Relaxed structures from a DFT study of the reaction O-H* + GaMe3 → O-GaMe2* + CH4 (first ligand exchange) on α-cristobalite SiO2(101) with 4.9 single silanols per nm²

They can include metastable forms and reference structures, such as a clean host or a free molecule. Learned potentials proposed many of the starting structures, and made any amorphous part.

A slab (C2GaH21O64Si32), relaxed in r2SCAN+rVV10 with the first 40 atoms held:
120
Lattice="12.8567 0 0 -2.0524 12.6918 0 0 0 25" pbc="T T F"
H 7.08 2.814 6
H 3.353 5.987 6
H -0.375 9.16 6
H 8.755 12.333 6
H 1.73 0.184 6.474
H 10.859 3.357 6.474
H 7.132 6.53 6.474
H 3.405 9.703 6.474
O 5.86 1.102 7.332
O 2.133 4.275 7.332
O 11.262 7.448 7.332
O 7.535 10.621 7.332
Si 6.589 2.542 7.355
Si 2.862 5.715 7.355
Si -0.866 8.888 7.355
Si 8.264 12.061 7.355
Si 2.254 0.294 7.843
O 9.266 0.518 7.774
Si 11.383 3.467 7.843
O 5.539 3.691 7.774
Si 7.656 6.64 7.843
O 1.812 6.864 7.774
Si 3.929 9.813 7.843
O 10.942 10.037 7.774
O 0 2.816 7.898
O 9.129 5.989 7.898
O 5.402 9.162 7.898
O 1.675 12.335 7.898
Si 5.232 0.017 8.345
O 2.383 1.84 8.29
Si 1.505 3.19 8.345
O 11.512 5.013 8.29
Si 10.634 6.363 8.345
O 7.785 8.186 8.29
Si 6.907 9.536 8.345
O 4.058 11.358 8.29
O 7.806 2.577 8.414
O 4.078 5.75 8.414
O 0.351 8.923 8.414
O 9.48 12.096 8.414
Si 10.774 11.237 8.848
Si 9.107 1.719 8.854
O 10.408 2.676 8.863
Si 5.377 4.892 8.856
O 6.681 5.846 8.864
Si 1.65 8.068 8.857
O 2.956 9.018 8.864
O -0.775 12.187 8.867
O 5.276 0.631 9.834
O 1.529 3.821 9.83
O 10.669 7.004 9.822
O 6.929 10.174 9.825
O 10.51 10.663 10.333
O 8.933 1.154 10.357
O 5.183 4.332 10.36
O 1.452 7.527 10.368
O 0.107 2.118 11.238
O 9.211 5.318 11.211
O 5.495 8.494 11.243
O 1.769 11.649 11.245
Si 4.615 0.367 11.28
Si 0.873 3.546 11.272
Si 9.993 6.736 11.255
Si 6.271 9.919 11.271
O 3.597 1.586 11.589
O -0.158 4.739 11.624
O 8.965 7.931 11.594
O 5.253 11.117 11.622
Si 9.4 1.36 11.895
Si 5.653 4.524 11.9
Si 1.914 7.717 11.91
Si 11.041 10.825 11.85
O -0.346 10.186 11.969
O 7.134 3.93 12.132
O 3.394 7.119 12.135
O 10.872 0.752 12.151
O 9.514 2.925 12.283
O 5.75 6.085 12.308
O -1.682 12.38 12.275
O 5.761 0.383 12.42
Si 12.428 1.088 12.379
O 2.033 3.559 12.4
Si 8.681 4.303 12.366
O 11.15 6.744 12.388
Si 4.941 7.479 12.385
O 1.998 9.262 12.373
O 7.441 9.929 12.39
Si 1.155 10.652 12.375
Si 3.36 2.695 12.743
Si 8.746 9.047 12.748
O 8.343 0.584 12.832
O 4.616 3.711 12.84
Si -0.389 5.88 12.751
O 0.883 6.873 12.835
O 10.03 10.03 12.839
Si 5.05 12.237 12.784
O -0.174 1.769 13.841
O 8.903 5.028 13.814
O 5.14 8.19 13.842
O 1.221 11.411 13.789
H 0.75 1.771 14.132
O 3.032 1.931 14.147
H 3.357 1.022 14.205
H 9.801 4.974 14.167
O -0.739 5.177 14.18
H 8.684 7.385 14.244
H 6.043 8.186 14.187
O 8.414 8.309 14.162
H 4.859 10.562 14.234
O 4.891 11.525 14.229
H -0.382 4.296 14.335
H -0.879 9.067 14.799
H 0.693 8.319 15.062
C -0.009 9.053 15.461
Ga 0.813 10.806 15.47
H -0.323 8.739 16.455
H 2.316 12.53 16.515
H 2.682 0.335 16.645
C 1.309 12.177 16.741
H 1.274 11.825 17.771
